Relaxed point defects in InLiSeS15Mg14 (Cm)

Each is one defect in a periodic cell, named by the atoms that it adds and removes. Nearby atoms may have rearranged, and its site needn't be the most stable one. Unless it was free, the lattice is the bulk crystal's, which may come from another functional.

Mg in place of one S atom (In4Li4Mg57S59Se4, charge +4), loosely relaxed in r2SCAN:
128
Lattice="8.0376 -8.0418 0.0047 8.0376 8.0418 0.0047 0.0135 0 22.6665" pbc="T T T"
In 12.063 -3.942 0.1
In 16.037 -0.007 0.138
In 12.064 3.94 0.104
Se 6.194 -4.009 1.452
S 10.042 -4.041 1.477
Se 2.145 0.001 1.547
Se 10.17 0 1.521
S 14.05 -0.007 1.518
Se 6.193 3.996 1.452
S 10.042 4.041 1.478
Mg 10.084 -2.118 3.006
Mg 14.109 -1.951 3.02
Mg 14.107 1.938 3.019
Mg 10.083 2.118 3.007
Mg 10.074 -5.903 3.058
Mg 10.079 5.904 3.058
Mg 6.058 -2.512 3.46
Mg 6.055 2.493 3.455
S 8.067 -6.005 4.383
S 8.135 -2.029 4.443
S 12.092 -2.024 4.362
S 8.133 2.032 4.443
S 12.091 2.027 4.363
S 8.071 6.008 4.381
S 3.999 -2.013 4.456
S 3.994 2.016 4.458
Mg 0.046 0.001 5.826
Mg 12.088 0.002 5.821
Mg 8.116 -4.052 5.918
Mg 12.057 -3.968 5.911
Mg 4.042 0.001 5.917
Mg 8.1 0.001 5.887
Mg 12.055 3.973 5.911
Mg 8.113 4.056 5.916
S 6.064 -4.013 7.186
S 2.023 0.003 7.222
S 6.077 0.004 7.2
S 10.109 0.002 7.213
S 14.102 0.004 7.168
S 6.064 4.022 7.187
S 10.089 -4.014 7.271
S 10.087 4.022 7.27
Mg 6.072 -6.04 8.617
Mg 6.074 -2.007 8.637
Mg 6.074 2.016 8.637
Mg 6.072 6.049 8.618
Mg 2.048 -1.995 8.667
Mg 10.095 -1.986 8.669
Mg 2.049 2.001 8.666
Mg 10.094 1.994 8.667
S 8.066 -6.023 10.011
S 4.07 -2.005 10.008
S 8.076 -2.001 10.012
S 12.115 -2.005 10.011
S 4.07 2.011 10.008
S 8.076 2.008 10.012
S 12.114 2.012 10.009
S 8.066 6.03 10.013
Mg 4.073 -4.02 11.4
Mg 8.083 -4.011 11.409
Mg 0.04 0.004 11.394
Mg 4.077 0.003 11.405
Mg 8.085 0.004 11.416
Mg 12.11 0.004 11.407
Mg 4.073 4.025 11.401
Mg 8.084 4.017 11.41
S 6.075 -4.008 12.811
S 10.1 -4.006 12.802
S 2.057 0.002 12.786
S 6.078 0.001 12.808
S 10.102 0.002 12.806
S 14.115 0.002 12.805
S 6.076 4.01 12.811
S 10.101 4.008 12.803
Mg 6.077 -6.029 14.15
Mg 2.074 -2.015 14.139
Mg 2.073 2.017 14.14
Mg 6.076 6.031 14.149
Mg 6.089 -1.998 14.176
Mg 10.108 -2.002 14.18
Mg 6.09 2 14.177
Mg 10.109 2.003 14.182
S 8.095 -6.026 15.571
S 4.066 -2.003 15.596
S 8.096 -1.999 15.61
S 12.129 -1.999 15.613
S 4.066 1.998 15.596
S 8.097 1.997 15.611
S 12.13 1.997 15.614
S 8.095 6.023 15.569
Mg 0.047 -0.002 16.837
Mg 4.105 -4.019 16.917
Mg 8.087 -4.023 16.917
Mg 4.081 -0.003 16.932
Mg 4.104 4.015 16.915
Mg 8.09 4.022 16.918
Mg 8.109 -0.002 16.968
Mg 12.127 -0.002 16.961
S 10.111 -4.025 18.337
S 10.113 4.021 18.341
S 6.1 -4.024 18.398
S 6.061 -0.006 18.413
S 10.135 -0.003 18.433
S 6.1 4.015 18.394
S 2.039 -0.004 18.467
S 14.171 -0.005 18.48
Mg 2.125 -2.112 19.733
Mg 10.155 -2.061 19.697
Mg 6.138 -2.016 19.714
Mg 6.138 2.007 19.712
Mg 2.118 2.106 19.728
Mg 10.153 2.055 19.699
Mg 5.996 -5.963 19.804
Li 0.054 -0.012 19.779
Mg 5.997 5.95 19.803
S 8.11 -6.105 21.194
S 4.119 -2.064 21.219
S 8.137 -2.089 21.166
S 4.114 2.062 21.213
S 8.135 2.073 21.168
S 8.111 6.092 21.195
S 12.07 -1.991 21.259
S 12.069 1.992 21.259
In 8.681 -0.007 22.225
Mg 3.678 0.001 22.283
Li 8.221 -4.06 22.599
Li 12.23 0.001 22.642
Li 8.223 4.045 22.601

Mg in place of one S atom (In4Li4Mg57S59Se4, charge +3, atomic moments summing to 0.4 μB), loosely relaxed in r2SCAN:
128
Lattice="8.0376 -8.0418 0.0047 8.0376 8.0418 0.0047 0.0135 0 22.6665" pbc="T T T"
In 12.062 -3.947 0.076
In 0.013 -0.001 0.117
In 12.062 3.945 0.077
Se 6.196 -4.017 1.442
Se 10.022 0 1.449
Se 6.196 4.015 1.443
S 10.052 -4.036 1.48
Se 2.226 0 1.506
S 14.069 -0.001 1.495
S 10.051 4.035 1.48
Mg 10.095 -5.919 3.027
Mg 10.087 -2.056 2.96
Mg 14.115 -1.942 3.002
Mg 14.115 1.941 3.001
Mg 10.087 2.056 2.96
Mg 10.096 5.918 3.027
Mg 6.083 -2.405 3.343
Mg 6.084 2.403 3.344
S 12.095 -2.012 4.347
S 12.095 2.012 4.348
S 8.086 -6.018 4.367
S 4.032 -2.007 4.428
S 8.135 -2.027 4.432
S 4.031 2.006 4.428
S 8.136 2.027 4.432
S 8.086 6.017 4.367
Mg 0.058 0 5.806
Mg 12.096 0 5.804
Mg 8.111 -4.054 5.879
Mg 12.082 -3.972 5.863
Mg 4.057 0 5.89
Mg 8.108 0 5.866
Mg 12.082 3.972 5.863
Mg 8.111 4.054 5.879
S 6.073 -4.022 7.184
S 10.101 -4.022 7.234
S 2.039 0 7.208
S 6.086 0 7.196
S 10.116 0 7.207
S 14.114 0 7.164
S 6.072 4.022 7.184
S 10.102 4.022 7.234
Mg 6.08 -6.044 8.608
Mg 2.058 -2.004 8.643
Mg 6.082 -2.015 8.625
Mg 10.102 -2 8.644
Mg 2.058 2.004 8.643
Mg 6.082 2.015 8.625
Mg 10.102 1.999 8.644
Mg 6.08 6.044 8.608
S 8.078 -6.027 10.004
S 4.076 -2.009 10.001
S 8.086 -2.006 10.004
S 12.119 -2.008 10.003
S 4.076 2.009 10.001
S 8.086 2.006 10.004
S 12.119 2.008 10.003
S 8.078 6.027 10.004
Mg 4.077 -4.024 11.398
Mg 8.09 -4.014 11.407
Mg 0.049 0 11.394
Mg 4.083 0 11.402
Mg 8.086 0 11.414
Mg 12.114 0 11.406
Mg 4.077 4.023 11.397
Mg 8.09 4.014 11.407
S 6.08 -4.008 12.805
S 10.105 -4.007 12.8
S 2.064 0 12.788
S 6.079 0 12.815
S 10.103 0 12.802
S 14.122 0 12.807
S 6.08 4.007 12.805
S 10.105 4.007 12.8
Mg 6.081 -6.024 14.162
Mg 2.077 -2.018 14.151
Mg 6.085 -2.006 14.195
Mg 10.106 -2.001 14.189
Mg 2.076 2.017 14.151
Mg 6.085 2.005 14.196
Mg 10.106 2 14.189
Mg 6.081 6.023 14.162
S 8.102 -6.013 15.577
S 4.06 -2.011 15.61
S 8.097 -2 15.613
S 12.128 -2.001 15.608
S 4.059 2.009 15.61
S 8.097 1.999 15.613
S 12.127 1.999 15.608
S 8.102 6.012 15.576
Mg 0.051 -0.001 16.842
Mg 4.073 -4.032 16.954
Mg 8.107 -4.015 16.957
Mg 4.082 -0.001 16.952
Mg 8.102 -0.001 16.993
Mg 12.12 -0.001 16.972
Mg 4.072 4.031 16.954
Mg 8.107 4.014 16.957
S 6.091 -4.026 18.379
S 10.105 -3.987 18.411
S 2.029 -0.001 18.449
S 6.053 0 18.424
S 10.135 -0.001 18.414
S 6.091 4.025 18.379
S 10.105 3.986 18.41
S 14.174 -0.001 18.468
Mg 6.151 -2.033 19.736
Mg 6.151 2.032 19.736
Mg 5.999 -5.952 19.806
Mg 2.131 -2.092 19.76
Mg 10.098 -1.983 19.805
Li 0.051 -0.001 19.787
Mg 10.099 1.982 19.803
Mg 2.131 2.09 19.76
Mg 5.999 5.951 19.806
S 8.11 -6.1 21.189
S 8.085 -2.057 21.202
S 4.121 -2.049 21.226
S 4.121 2.046 21.227
S 8.086 2.056 21.201
S 8.11 6.098 21.189
S 12.091 -1.991 21.261
S 12.091 1.989 21.261
Mg 4.096 -0.001 22.463
Li 8.222 -4.024 22.572
In 7.921 0 22.609
Li 8.221 4.023 22.572
Li 12.132 -0.001 22.652

Mg in place of one S atom (In4Li4Mg57S59Se4, charge +1, atomic moments summing to 0.4 μB), relaxed in r2SCAN:
128
Lattice="8.0376 -8.0418 0.0047 8.0376 8.0418 0.0047 0.0135 0 22.6665" pbc="T T T"
In 12.042 -4.021 0.056
In 15.94 -0.002 0.115
In 12.042 4.022 0.055
Mg 4.752 -0.001 0.276
Se 2.207 0 1.4
Se 9.916 -0.001 1.359
S 10.03 -4.034 1.472
Se 6.129 -3.881 1.479
S 13.98 0 1.523
Se 6.129 3.88 1.479
S 10.03 4.032 1.472
Mg 10.014 -2.015 2.895
Mg 10.013 2.014 2.895
Mg 6.015 -6.01 2.954
Mg 10.077 -5.954 2.969
Mg 5.987 -1.815 3.029
Mg 5.987 1.814 3.03
Mg 6.015 6.009 2.954
Mg 10.076 5.954 2.969
S 8.044 -6.028 4.315
S 8.031 -1.997 4.343
S 12.029 -2.004 4.314
S 8.031 1.996 4.343
S 12.028 2.003 4.314
S 8.044 6.027 4.315
S 3.993 -2.002 4.404
S 3.993 2.001 4.404
Mg 0.014 -0.001 5.744
Mg 12.057 -0.001 5.746
Mg 8.036 -4.017 5.755
Mg 12.061 -3.991 5.773
Mg 4.004 0 5.827
Mg 8.069 0 5.781
Mg 8.036 4.016 5.755
Mg 12.062 3.99 5.772
S 14.075 0 7.14
S 6.036 -4.032 7.157
S 10.046 -4.009 7.156
S 1.989 0 7.187
S 6.049 -0.001 7.168
S 10.072 -0.001 7.173
S 6.036 4.031 7.156
S 10.047 4.008 7.156
Mg 6.054 -6.041 8.571
Mg 10.063 -6.015 8.58
Mg 6.052 -2.019 8.574
Mg 10.072 -2.01 8.585
Mg 6.053 2.018 8.574
Mg 10.072 2.009 8.585
Mg 6.054 6.04 8.571
Mg 10.063 6.014 8.58
S 8.059 -6.026 9.981
S 4.041 -2.018 9.973
S 8.061 -2.013 9.98
S 12.086 -2.012 9.983
S 4.041 2.017 9.972
S 8.061 2.012 9.981
S 12.086 2.011 9.983
S 8.059 6.025 9.981
Mg 4.061 -4.023 11.391
Mg 8.075 -4.018 11.393
Mg 0.047 -0.001 11.372
Mg 4.049 -0.001 11.373
Mg 8.073 -0.001 11.383
Mg 12.101 -0.001 11.389
Mg 4.061 4.022 11.391
Mg 8.075 4.018 11.393
S 6.071 -4.02 12.806
S 10.087 -4.023 12.804
S 2.049 -0.001 12.793
S 6.058 0 12.781
S 10.087 -0.001 12.786
S 14.12 -0.001 12.789
S 6.071 4.019 12.806
S 10.087 4.022 12.804
Mg 6.107 -6.042 14.191
Mg 2.06 -2.008 14.198
Mg 6.071 -1.999 14.192
Mg 10.101 -2.004 14.194
Mg 2.06 2.007 14.198
Mg 6.071 1.997 14.192
Mg 10.101 2.003 14.194
Mg 6.107 6.041 14.192
S 8.104 -6.045 15.645
S 4.066 -2.006 15.621
S 8.084 -1.99 15.599
S 12.13 -1.994 15.587
S 4.066 2.005 15.621
S 8.084 1.99 15.599
S 12.13 1.993 15.587
S 8.105 6.044 15.644
Mg 4.109 -4.048 16.969
Mg 8.083 -3.995 16.982
Mg 4.091 -0.001 17.018
Mg 8.108 0 17.03
Mg 12.148 -0.001 17.003
Mg 4.11 4.047 16.969
Mg 8.083 3.994 16.982
Mg 0.068 -0.001 17.06
S 6.091 -4.03 18.423
S 10.122 -3.943 18.363
S 6.079 -0.001 18.439
S 10.148 0 18.409
S 10.121 3.943 18.364
S 6.091 4.029 18.423
S 2.109 0 18.537
S 14.127 0 18.474
Mg 10.106 -5.879 19.721
Mg 10.105 5.879 19.722
Mg 6.121 -6.016 19.847
Mg 6.145 -2.02 19.815
Mg 10.122 -1.97 19.838
Mg 6.145 2.019 19.815
Mg 10.123 1.969 19.838
Mg 6.12 6.016 19.847
S 8.128 -2.079 21.175
S 8.129 2.078 21.175
S 8.172 -6.073 21.263
S 12.142 -2.039 21.256
S 4.059 -1.904 21.278
S 4.06 1.905 21.28
S 12.143 2.039 21.257
S 8.17 6.071 21.263
Li 2.359 0.003 21.397
Li 8.168 -3.994 22.598
Li 12.043 0 22.634
Li 8.168 3.992 22.599
In 7.631 -0.001 22.653

Mg in place of one Se atom (In4Li4Mg57S60Se3, charge +2), relaxed in r2SCAN:
128
Lattice="8.0376 -8.0418 0.0047 8.0376 8.0418 0.0047 0.0135 0 22.6665" pbc="T T T"
In 12.052 -3.995 0.033
In 12.054 3.997 0.036
In 8.123 0 0.07
Mg 3.456 0.002 0.203
In 0.424 0.008 0.256
S 5.826 0 1.339
S 10.003 -4.056 1.433
S 10.002 4.046 1.437
Se 6.122 -4.013 1.455
Se 10.197 -0.006 1.48
S 14.236 0.001 1.453
Se 6.123 4.012 1.455
Mg 5.994 -1.954 2.922
Mg 14.052 -1.925 2.925
Mg 14.052 1.926 2.927
Mg 5.992 1.953 2.923
Mg 9.985 -5.837 3.044
Mg 10.036 -2.099 2.961
Mg 10.036 2.084 2.961
Mg 9.99 5.803 3.071
S 8.007 -6.044 4.347
S 3.982 -1.963 4.3
S 8.001 -2.011 4.3
S 12.047 -2.013 4.323
S 3.976 1.955 4.292
S 8 2.007 4.301
S 12.046 2.008 4.325
S 8.004 6.037 4.351
Mg 12.045 -4.027 5.75
Mg 7.994 -4.006 5.772
Mg 3.977 -0.001 5.809
Mg 8.024 -0.003 5.754
Mg 12.022 -0.003 5.767
Mg 16.058 -0.002 5.812
Mg 7.989 3.999 5.778
Mg 12.05 4.019 5.757
S 10.025 -4.023 7.121
S 6.01 -0.001 7.14
S 10.016 -0.001 7.147
S 10.025 4.021 7.122
S 5.997 -4.015 7.152
S 1.981 -0.001 7.18
S 14.033 -0.002 7.155
S 5.99 4.009 7.151
Mg 10.019 -6.015 8.589
Mg 6.003 -2.008 8.585
Mg 10.022 -2.016 8.571
Mg 14.032 -2.014 8.586
Mg 6.001 2.004 8.586
Mg 10.022 2.013 8.572
Mg 14.035 2.009 8.587
Mg 10.019 6.013 8.59
S 8.008 -6.027 9.975
S 3.993 -2.017 9.974
S 8.014 -2.016 9.97
S 12.022 -2.014 9.976
S 3.991 2.015 9.976
S 8.013 2.014 9.969
S 12.023 2.013 9.975
S 8.007 6.025 9.973
Mg 8.01 -4.021 11.396
Mg 12.028 -4.017 11.401
Mg 4 -0.001 11.382
Mg 8.007 0 11.38
Mg 12.019 0 11.389
Mg 16.053 -0.001 11.391
Mg 8.01 4.019 11.395
Mg 12.027 4.016 11.4
S 6 -4.018 12.804
S 10.017 -4.017 12.812
S 1.994 0.001 12.788
S 6.004 0.001 12.803
S 10.005 0.001 12.796
S 14.035 0.001 12.788
S 6.002 4.018 12.805
S 10.017 4.017 12.812
Mg 10.036 -6.037 14.197
Mg 6.004 -2.011 14.202
Mg 10 -1.998 14.204
Mg 14.034 -2.003 14.193
Mg 6.004 2.012 14.203
Mg 10 2 14.204
Mg 14.034 2.004 14.194
Mg 10.036 6.038 14.196
S 8.017 -6.048 15.597
S 4.004 -2.02 15.641
S 12.016 -1.989 15.608
S 4.004 2.023 15.641
S 12.016 1.993 15.608
S 8.018 6.051 15.597
S 7.996 -2 15.657
S 7.996 2.003 15.658
Mg 8.035 -4.051 16.978
Mg 12.011 -3.979 16.997
Mg 3.982 0.001 17
Mg 12.033 0.002 17.021
Mg 16.037 0.002 17.012
Mg 12.008 3.983 16.998
Mg 8.035 4.056 16.979
Mg 8.005 0.001 17.055
S 6.013 -4.144 18.396
S 1.991 0.002 18.417
S 6.014 4.148 18.398
S 10.014 -4.018 18.455
S 10.023 0.002 18.458
S 14.035 0.001 18.453
S 10.012 4.023 18.458
S 5.956 0.001 18.557
Mg 6.012 -2.182 19.69
Mg 6.013 2.184 19.688
Mg 9.968 -6.045 19.803
Mg 10.006 -2.003 19.833
Mg 10.006 2.007 19.833
Mg 9.967 6.051 19.806
Mg 14.106 -1.945 19.906
Mg 14.104 1.949 19.902
S 7.932 -1.977 21.237
S 12.024 -2.021 21.245
S 7.932 1.978 21.237
S 12.025 2.024 21.246
S 8.074 -6.067 21.305
S 4.004 -1.903 21.279
Li 5.725 0.002 21.285
S 4.004 1.905 21.277
S 8.076 6.075 21.312
Li 8.116 -4.037 22.564
Li 12.312 0.001 22.615
Li 8.116 4.039 22.566

Mg in place of one Se atom (In4Li4Mg57S60Se3, charge +4), loosely relaxed in r2SCAN:
128
Lattice="8.0376 -8.0418 0.0047 8.0376 8.0418 0.0047 0.0135 0 22.6665" pbc="T T T"
In 12.007 -3.94 0.11
In 8.035 -0.001 0.119
In 12.008 3.94 0.112
Se 6.116 -3.998 1.465
S 9.958 -4.021 1.491
S 5.954 0 1.54
Se 10.136 0.001 1.511
S 13.996 -0.003 1.511
Se 6.113 3.997 1.464
S 9.958 4.024 1.49
Mg 10.017 -2.043 3.033
Mg 14.037 -1.999 3.004
Mg 10.018 2.046 3.032
Mg 14.035 1.997 3.001
Mg 6.019 -2.013 3.059
Mg 6.018 2.012 3.06
Mg 10.023 -5.531 3.356
Mg 10.027 5.527 3.361
S 7.978 -6.034 4.398
S 4.022 -1.989 4.41
S 8.02 -2.034 4.393
S 12.038 -2.021 4.367
S 4.017 1.991 4.406
S 8.02 2.036 4.392
S 12.038 2.024 4.366
S 7.981 6.038 4.401
Mg 8.026 0.001 5.84
Mg 12.026 0.002 5.826
Mg 7.972 -4.012 5.892
Mg 12.074 -3.993 5.879
Mg 3.984 0.002 5.901
Mg 16.053 0.003 5.881
Mg 7.971 4.014 5.892
Mg 12.075 3.995 5.881
S 5.999 -4.021 7.249
S 10.026 -4.032 7.167
S 1.975 0.002 7.213
S 6.016 0.002 7.196
S 10.027 0.002 7.186
S 14.029 0.002 7.191
S 5.998 4.024 7.248
S 10.026 4.034 7.168
Mg 10.016 -6.023 8.64
Mg 10.02 -2.011 8.613
Mg 10.02 2.013 8.615
Mg 10.017 6.026 8.64
Mg 6.005 -1.994 8.652
Mg 14.03 -1.989 8.653
Mg 6.002 1.997 8.652
Mg 14.033 1.991 8.654
S 8.008 -6.035 10.007
S 3.987 -2.008 10.003
S 8.021 -2.014 10.002
S 12.014 -2.009 10.004
S 3.985 2.008 10.005
S 8.019 2.016 10.002
S 12.016 2.011 10.003
S 8.007 6.035 10.004
Mg 8.004 -4.025 11.404
Mg 12.02 -4.019 11.402
Mg 3.976 -0.001 11.404
Mg 8.015 0.001 11.393
Mg 12.02 0.001 11.401
Mg 16.039 -0.001 11.414
Mg 8.005 4.027 11.404
Mg 12.02 4.02 11.402
S 5.989 -4.037 12.8
S 10.013 -4.033 12.807
S 1.97 -0.001 12.804
S 5.998 -0.001 12.79
S 10.014 -0.003 12.803
S 14.025 -0.002 12.811
S 5.99 4.036 12.799
S 10.013 4.031 12.809
Mg 5.982 -2.019 14.143
Mg 5.981 2.017 14.142
Mg 9.997 -6.041 14.179
Mg 10.014 -2.016 14.155
Mg 14.019 -2.005 14.188
Mg 10.016 2.012 14.154
Mg 14.021 2.003 14.187
Mg 9.997 6.04 14.18
S 7.99 -6.044 15.62
S 3.984 -2.006 15.595
S 7.994 -2.027 15.579
S 11.998 -2.004 15.623
S 3.984 2.002 15.594
S 7.994 2.025 15.576
S 11.999 2 15.621
S 7.99 6.039 15.62
Mg 7.991 0 16.837
Mg 8.001 -4.024 16.94
Mg 11.981 -4.031 16.934
Mg 3.971 -0.001 16.925
Mg 8 4.018 16.94
Mg 11.983 4.026 16.933
Mg 12.009 -0.002 16.967
Mg 16.009 -0.002 16.983
S 5.97 -4.01 18.36
S 9.989 -4.04 18.428
S 1.989 0 18.402
S 5.968 4.003 18.359
S 9.99 4.037 18.425
S 5.997 -0.001 18.479
S 9.948 -0.003 18.461
S 13.99 -0.003 18.466
Mg 9.947 -6.058 19.74
Mg 13.978 -2.073 19.725
Mg 13.975 2.066 19.726
Mg 9.948 6.055 19.736
Mg 5.893 -2.102 19.766
Mg 10.082 -2.073 19.8
Li 7.968 0.001 19.771
Mg 5.889 2.099 19.769
Mg 10.077 2.07 19.798
S 7.957 -5.979 21.206
S 7.962 -1.942 21.186
S 7.96 1.941 21.189
S 7.959 5.975 21.206
S 3.902 -2.023 21.277
S 12.043 -1.998 21.258
S 3.9 2.017 21.282
S 12.037 1.995 21.257
In 15.457 -0.004 22.294
Mg 4.442 -0.004 22.402
Li 8.095 -3.979 22.606
Li 12.067 -0.002 22.632
Li 8.093 3.976 22.609

Mg in place of one Se atom (In4Li4Mg57S60Se3, charge +3, atomic moments summing to 0.4 μB), relaxed in r2SCAN:
128
Lattice="8.0376 -8.0418 0.0047 8.0376 8.0418 0.0047 0.0135 0 22.6665" pbc="T T T"
In 0.065 0 0.044
In 12.009 -3.941 0.089
In 7.996 0 0.12
In 12.009 3.939 0.09
Se 6.105 -4.003 1.466
S 9.958 -4.014 1.474
S 5.888 0 1.507
Se 10.127 0 1.476
S 14.093 0 1.487
Se 6.105 4.003 1.465
S 9.958 4.013 1.474
Mg 5.993 -2.004 3.027
Mg 10.011 -2.045 3.006
Mg 14.029 -1.949 2.969
Mg 14.029 1.949 2.969
Mg 5.993 2.004 3.027
Mg 10.011 2.045 3.006
Mg 9.994 -5.645 3.225
Mg 9.994 5.644 3.225
S 7.977 -6.035 4.388
S 3.981 -1.982 4.376
S 8.001 -2.022 4.37
S 12.028 -2.014 4.356
S 3.981 1.982 4.376
S 8.001 2.022 4.37
S 12.028 2.014 4.356
S 7.977 6.035 4.388
Mg 7.975 -4.009 5.849
Mg 12.045 -3.999 5.832
Mg 8.014 0 5.814
Mg 12.013 0 5.807
Mg 7.975 4.009 5.849
Mg 12.045 3.999 5.832
Mg 3.966 0 5.869
Mg 16.046 0 5.854
S 5.985 -4.018 7.21
S 10.015 -4.027 7.166
S 1.965 0 7.209
S 6 0 7.18
S 10.012 0 7.181
S 14.022 0 7.182
S 5.985 4.018 7.21
S 10.014 4.027 7.166
Mg 10.007 -6.021 8.626
Mg 5.994 -2.002 8.626
Mg 10.011 -2.012 8.604
Mg 14.024 -2 8.626
Mg 5.994 2.001 8.626
Mg 10.011 2.012 8.604
Mg 14.024 2 8.626
Mg 10.007 6.021 8.626
S 7.997 -6.034 9.998
S 3.98 -2.01 9.996
S 8.007 -2.016 9.996
S 12.01 -2.011 9.996
S 3.98 2.01 9.996
S 8.007 2.015 9.996
S 12.01 2.01 9.996
S 7.997 6.034 9.998
Mg 7.998 -4.027 11.403
Mg 12.015 -4.019 11.4
Mg 3.972 0 11.399
Mg 8.004 0 11.392
Mg 12.014 0 11.399
Mg 16.037 0 11.413
Mg 7.998 4.026 11.403
Mg 12.015 4.018 11.4
S 5.984 -4.036 12.8
S 10.009 -4.033 12.806
S 1.97 0 12.809
S 5.99 -0.001 12.792
S 10.005 -0.001 12.804
S 14.021 0 12.807
S 5.984 4.035 12.8
S 10.009 4.031 12.806
Mg 10.002 -6.036 14.198
Mg 5.977 -2.02 14.158
Mg 10.009 -2.018 14.17
Mg 14.018 -2.002 14.197
Mg 5.977 2.018 14.158
Mg 10.009 2.016 14.17
Mg 14.018 2.001 14.197
Mg 10.002 6.036 14.198
S 7.99 -6.043 15.619
S 3.99 -2.014 15.613
S 7.987 -2.032 15.586
S 11.997 -2.002 15.62
S 3.99 2.012 15.613
S 7.987 2.032 15.586
S 11.997 2.001 15.62
S 7.99 6.041 15.619
Mg 7.987 -0.001 16.854
Mg 7.987 -4.031 16.971
Mg 12.008 -4.014 16.975
Mg 3.967 -0.001 16.954
Mg 12.014 -0.001 16.987
Mg 16.014 -0.001 17.006
Mg 7.987 4.03 16.972
Mg 12.008 4.012 16.975
S 5.981 -4.055 18.417
S 9.993 -4.036 18.415
S 1.991 -0.001 18.416
S 13.992 -0.001 18.448
S 9.993 4.035 18.415
S 5.981 4.054 18.417
S 6.005 -0.001 18.473
S 9.944 -0.001 18.457
Mg 9.926 -6.042 19.771
Mg 5.898 -2.103 19.785
Mg 10.08 -2.079 19.807
Mg 14.035 -1.997 19.831
Li 7.976 -0.001 19.791
Mg 14.035 1.995 19.832
Mg 5.898 2.101 19.785
Mg 10.08 2.077 19.806
Mg 9.926 6.04 19.771
S 7.963 -1.943 21.188
S 7.963 1.942 21.188
S 8.002 -6.013 21.253
S 3.91 -2.023 21.272
S 12.022 -1.998 21.259
S 3.91 2.021 21.272
S 12.022 1.996 21.259
S 8.002 6.012 21.253
Mg 4.139 -0.001 22.525
Li 8.094 -4.01 22.579
Li 12.195 -0.001 22.629
Li 8.094 4.009 22.578

Mg in place of one Se atom (In4Li4Mg57S60Se3, charge +1, atomic moments summing to 0.4 μB), loosely relaxed in r2SCAN:
128
Lattice="8.0376 -8.0418 0.0047 8.0376 8.0418 0.0047 0.0135 0 22.6665" pbc="T T T"
In 12.028 -4.016 0.059
In 0.374 0.001 0.076
In 8.144 0 0.117
In 12.028 4.015 0.059
Mg 3.324 0 0.396
S 5.879 0 1.368
S 14.222 0 1.411
S 10.01 -4.15 1.483
Se 6.119 -4.008 1.459
Se 10.224 -0.001 1.522
Se 6.119 4.007 1.46
S 10.01 4.149 1.482
Mg 6.003 -1.954 2.944
Mg 2.068 -1.907 2.947
Mg 14.102 -1.909 2.902
Mg 2.067 1.906 2.947
Mg 14.102 1.908 2.902
Mg 6.003 1.953 2.944
Mg 10.069 -2.154 2.959
Mg 10.069 2.153 2.958
S 8.078 -6.062 4.302
S 8.034 -2.016 4.304
S 12.09 -2.01 4.318
S 8.034 2.014 4.304
S 12.09 2.008 4.319
S 8.078 6.06 4.302
S 4.037 -1.985 4.372
S 4.037 1.983 4.372
Mg 8.034 -4.038 5.728
Mg 8.05 -0.001 5.738
Mg 12.044 -0.001 5.744
Mg 8.035 4.036 5.727
Mg 4.036 -4.035 5.751
Mg 0.008 -0.001 5.76
Mg 4.017 -0.001 5.818
Mg 4.036 4.033 5.751
S 6.039 -4.032 7.146
S 10.044 -4.017 7.131
S 10.042 -0.001 7.147
S 14.058 -0.001 7.144
S 6.039 4.03 7.146
S 10.044 4.015 7.131
S 1.995 -0.001 7.181
S 6.051 -0.001 7.162
Mg 10.028 -6.015 8.575
Mg 6.024 -2.022 8.567
Mg 10.03 -2.014 8.563
Mg 14.051 -2.005 8.572
Mg 6.024 2.02 8.567
Mg 10.03 2.012 8.563
Mg 14.051 2.003 8.572
Mg 10.028 6.013 8.575
S 8.018 -6.029 9.977
S 4.007 -2.02 9.966
S 8.025 -2.017 9.976
S 12.037 -2.013 9.973
S 4.007 2.018 9.965
S 8.025 2.016 9.976
S 12.037 2.011 9.973
S 8.018 6.027 9.977
Mg 8.01 -4.023 11.392
Mg 12.029 -4.018 11.392
Mg 4 -0.001 11.367
Mg 8.005 -0.001 11.375
Mg 12.024 -0.001 11.384
Mg 16.052 -0.001 11.387
Mg 8.01 4.022 11.392
Mg 12.029 4.016 11.392
S 6 -4.019 12.802
S 10.017 -4.021 12.808
S 1.992 0 12.78
S 6.001 0 12.794
S 10.007 0 12.789
S 14.037 0 12.79
S 6 4.018 12.802
S 10.017 4.02 12.808
Mg 10.021 -6.042 14.197
Mg 5.993 -2.009 14.203
Mg 9.989 -2 14.2
Mg 14.029 -2.005 14.2
Mg 5.993 2.008 14.203
Mg 9.989 1.999 14.2
Mg 14.028 2.004 14.2
Mg 10.021 6.042 14.197
S 8.007 -6.047 15.605
S 3.987 -2.008 15.626
S 7.987 -1.997 15.648
S 12.003 -1.998 15.598
S 3.987 2.008 15.627
S 7.987 1.997 15.648
S 12.003 1.998 15.598
S 8.007 6.047 15.605
Mg 8.013 -4.043 16.995
Mg 11.983 -3.998 16.991
Mg 3.97 0 17.023
Mg 11.996 0 17.011
Mg 16.019 0 17.035
Mg 8.013 4.043 16.995
Mg 11.983 3.998 16.991
Mg 7.976 0 17.071
S 5.973 -4.089 18.38
S 9.999 -4.019 18.449
S 1.974 0 18.427
S 13.99 0 18.431
S 9.999 4.02 18.449
S 5.973 4.089 18.38
S 10.001 0 18.459
S 5.939 0 18.56
Mg 9.941 -6.044 19.83
Mg 5.968 -2.158 19.753
Mg 9.969 -2.009 19.849
Mg 9.969 2.01 19.849
Mg 5.968 2.159 19.753
Mg 9.941 6.044 19.83
Mg 14.024 -1.981 19.856
Mg 14.023 1.981 19.855
S 7.974 -5.987 21.211
S 7.975 5.988 21.212
S 7.92 -1.97 21.263
S 11.984 -2.038 21.252
S 3.964 -1.883 21.322
S 3.963 1.883 21.321
S 7.92 1.97 21.263
S 11.984 2.038 21.252
Li 5.674 0.001 21.466
Li 8.121 -4.042 22.588
Li 12.295 0 22.618
Li 8.121 4.043 22.588
